Relaxed surfaces of Ca3SbO (Pm-3m)

Miller indices refer to the conventional cell with roughly a = 4.8 Å. A slab's termination, or an adsorbate's site, needn't be the most stable one. Unless it was free, the lattice is the bulk crystal's, which may come from another functional.

A (110) slab (15 Ca, 5 O and 5 Sb atoms), relaxed in r2SCAN:
25
Lattice="4.7823 0 0 0 6.7632 0 0 0 31.9281" pbc="T T F"
Ca 2.391 1.774 7.538
Ca 0 6.565 8.865
O 2.391 0.122 9.24
Sb 0 3.286 9.345
Ca 2.391 5.021 10.647
Ca 2.391 1.62 10.912
Sb 0 0.011 12.592
Ca 0 3.42 12.582
O 2.391 3.403 12.626
Ca 2.391 5.123 14.223
Ca 2.391 1.74 14.283
Ca 0 0.012 15.964
O 2.391 0.033 15.964
Sb 0 3.41 15.964
Ca 2.391 1.74 17.645
Ca 2.391 5.123 17.705
Sb 0 0.011 19.336
Ca 0 3.42 19.346
O 2.391 3.403 19.302
Ca 2.391 1.62 21.016
Ca 2.391 5.021 21.281
Sb 0 3.286 22.583
O 2.391 0.122 22.688
Ca 0 6.565 23.063
Ca 2.391 1.774 24.39

A (110) slab (15 Ca, 5 O and 5 Sb atoms), relaxed in r2SCAN with the first 10 atoms held:
25
Lattice="4.7823 0 0 0 6.7632 0 0 0 30.2373" pbc="T T F"
Ca 2.391 1.691 12.582
Ca 2.391 5.072 12.582
Sb 0 0 14.273
Ca 0 3.382 14.273
O 2.391 3.382 14.273
Ca 2.391 1.691 15.964
Ca 2.391 5.072 15.964
Ca 0 0 17.655
O 2.391 0 17.655
Sb 0 3.382 17.655
Ca 0 3.382 7.207
Sb 0 0 7.709
O 2.391 3.382 7.694
Ca 2.391 1.646 8.982
Ca 2.391 5.117 8.982
Ca 0 0 10.855
O 2.391 0 11.016
Sb 0 3.382 10.975
Ca 2.391 1.68 19.417
Ca 2.391 5.083 19.417
Sb 0 0 20.972
O 2.391 3.382 20.999
Ca 0 3.382 21.108
Ca 2.391 1.719 23.042
Ca 2.391 5.044 23.042

A (100) slab (9 Ca, 3 O and 3 Sb atoms), relaxed in r2SCAN with the first 5 atoms held:
15
Lattice="4.7823 0 0 0 4.7823 0 0 0 26.9758" pbc="T T F"
Ca 2.391 0 12.292
Ca 0 2.391 12.292
O 2.391 2.391 12.292
Sb 0 0 14.684
Ca 2.391 2.391 14.684
Ca 2.391 0 7.162
Ca 0 2.391 7.162
O 2.391 2.391 7.562
Ca 2.391 2.391 9.793
Sb 0 0 9.952
Ca 2.391 0 17.088
Ca 0 2.391 17.088
O 2.391 2.391 17.079
Sb 0 0 19.324
Ca 2.391 2.391 19.593

A (211) slab (18 Ca, 6 O and 6 Sb atoms), relaxed in r2SCAN:
30
Lattice="6.7632 0 0 0 8.2833 0 0 0 26.7343" pbc="T T F"
Ca 5.407 0.069 7.291
Ca 1.902 6.626 7.861
Ca 3.108 2.861 8.458
O 6.62 7.033 8.536
Sb 6.633 2.682 8.63
Ca 5.254 5.414 9.294
Ca 0.08 8.257 10.387
Sb 3.363 0.027 10.501
O 3.421 3.989 10.508
Ca 4.994 2.679 11.421
Ca 1.559 2.897 11.376
Ca 3.26 5.569 12.159
Sb 6.663 5.519 12.444
O 6.728 1.37 12.459
Ca 5.074 8.2 13.349
Ca 1.692 0.083 13.386
Sb 3.282 2.764 14.291
O 3.347 6.913 14.275
Ca 6.642 2.715 14.575
Ca 1.613 5.604 15.313
Ca 4.941 5.386 15.358
O 0.04 4.294 16.226
Sb 6.745 8.256 16.234
Ca 3.461 0.026 16.347
Ca 1.872 2.869 17.44
Sb 3.252 5.602 18.104
O 3.239 1.25 18.198
Ca 6.489 5.422 18.276
Ca 5.284 1.658 18.874
Ca 2.025 8.214 19.444

A (210) slab (36 Ca, 12 O and 12 Sb atoms), relaxed in r2SCAN:
60
Lattice="9.5647 0 0 0 10.6936 0 0 0 27.8524" pbc="T T F"
Ca 8.088 2.497 6.684
Ca 1.506 4.584 7.281
Sb 9.483 10.395 7.628
Ca 4.845 3.498 8.112
Ca 7.311 8.235 8.406
Ca 2.414 8.38 8.385
O 6.983 2.923 8.516
O 2.666 3.315 8.642
Ca 2.262 1.197 9.111
Ca 7.154 0.931 9.485
Sb 4.912 6.429 9.789
Sb 0.157 6.464 9.828
Ca 7.484 4.25 10.19
Ca 2.477 4.262 10.624
Ca 0.081 9.596 10.649
Ca 4.81 9.589 10.628
O 2.461 9.544 10.712
O 7.223 9.563 10.787
Sb 0.092 2.134 11.802
Sb 4.888 2.138 11.796
Ca 2.499 7.478 11.8
Ca 7.259 7.464 11.837
Ca 2.474 0.065 12.723
Ca 4.929 5.288 12.812
Ca 7.265 10.686 12.825
Ca 0.082 5.325 12.875
O 2.499 5.336 12.904
O 7.292 5.372 12.972
Ca 7.288 3.199 13.852
Sb 0.089 8.56 13.93
Sb 4.872 8.55 13.922
Ca 2.506 3.217 14
O 2.51 1.045 14.88
O 7.281 1.081 14.948
Ca 0.146 1.128 15.04
Ca 4.864 1.091 14.977
Ca 2.483 6.424 15.028
Ca 7.256 6.351 15.13
Ca 2.476 9.646 16.016
Sb 0.105 4.278 16.057
Sb 4.874 4.282 16.05
Ca 7.281 9.632 16.052
O 2.44 7.547 17.066
O 7.243 7.566 17.14
Ca 7.259 2.154 17.229
Ca 0.028 7.521 17.224
Ca 4.863 7.513 17.203
Ca 2.701 2.166 17.662
Sb 4.94 10.646 18.024
Sb 0.129 10.681 18.063
Ca 2.372 5.485 18.367
Ca 7.044 5.22 18.741
O 7.449 3.101 19.211
O 2.201 3.493 19.337
Ca 2.528 8.874 19.446
Ca 7.196 8.73 19.468
Ca 0.063 2.918 19.74
Sb 4.701 6.715 20.224
Ca 6.289 1.833 20.571
Ca 3.306 3.919 21.168

A (100) slab (36 Ca, 12 O and 12 Sb atoms), relaxed in r2SCAN:
60
Lattice="9.5647 0 0 4.7823 9.5647 0 0 0 29.367" pbc="T T F"
Ca 5.339 3.455 6.829
Ca 9.295 9.345 6.767
Ca 8.39 0.729 6.853
O 4.009 1.828 7.034
Ca 8.815 4.229 6.992
O 7.352 2.607 7.414
Ca 2.472 2.092 8.476
Ca 6.911 7.025 9.109
Ca 11.663 7.121 9.14
Ca 6.984 2.281 9.598
Sb 4.58 4.661 9.877
Sb 14.104 9.407 9.931
Sb 9.325 4.731 10.037
Sb 9.336 9.372 10.033
Ca 4.497 2.251 12.118
Ca 9.405 2.266 12.098
Ca 11.744 4.639 12.05
Ca 4.558 7.033 12.1
Ca 6.931 9.444 12.123
Ca 11.735 9.397 12.143
O 6.957 2.259 12.217
Ca 6.937 4.688 12.165
Ca 9.323 7.047 12.182
O 11.745 7.026 12.317
O 2.163 2.268 12.422
O 6.921 7.054 12.39
Ca 6.968 2.234 14.595
Sb 4.567 4.648 14.622
Ca 11.746 7.012 14.618
Sb 9.335 9.434 14.644
Ca 2.139 2.297 14.676
Sb 9.323 4.655 14.659
Ca 6.928 7.066 14.686
Sb 14.12 9.434 14.655
O 6.958 2.245 16.885
O 11.733 7.035 16.875
O 2.136 2.274 16.999
Ca 4.572 2.259 17.102
Ca 6.953 4.616 17.114
O 6.945 7.054 17.066
Ca 6.937 9.47 17.144
Ca 9.308 2.256 17.191
Ca 11.707 4.665 17.209
Ca 4.497 7.035 17.184
Ca 9.402 7.048 17.169
Ca 11.74 9.421 17.193
Sb 4.572 4.588 19.249
Sb 9.347 9.501 19.251
Sb 9.303 4.63 19.37
Sb 14.126 9.445 19.401
Ca 6.984 7.062 19.682
Ca 2.144 2.239 20.045
Ca 6.865 2.341 20.242
Ca 11.975 6.908 20.783
O 7.31 7.407 21.869
O 3.94 6.614 22.229
Ca 8.766 9.038 22.295
Ca 5.283 8.232 22.433
Ca 4.445 4.568 22.504
Ca 8.338 5.533 22.455
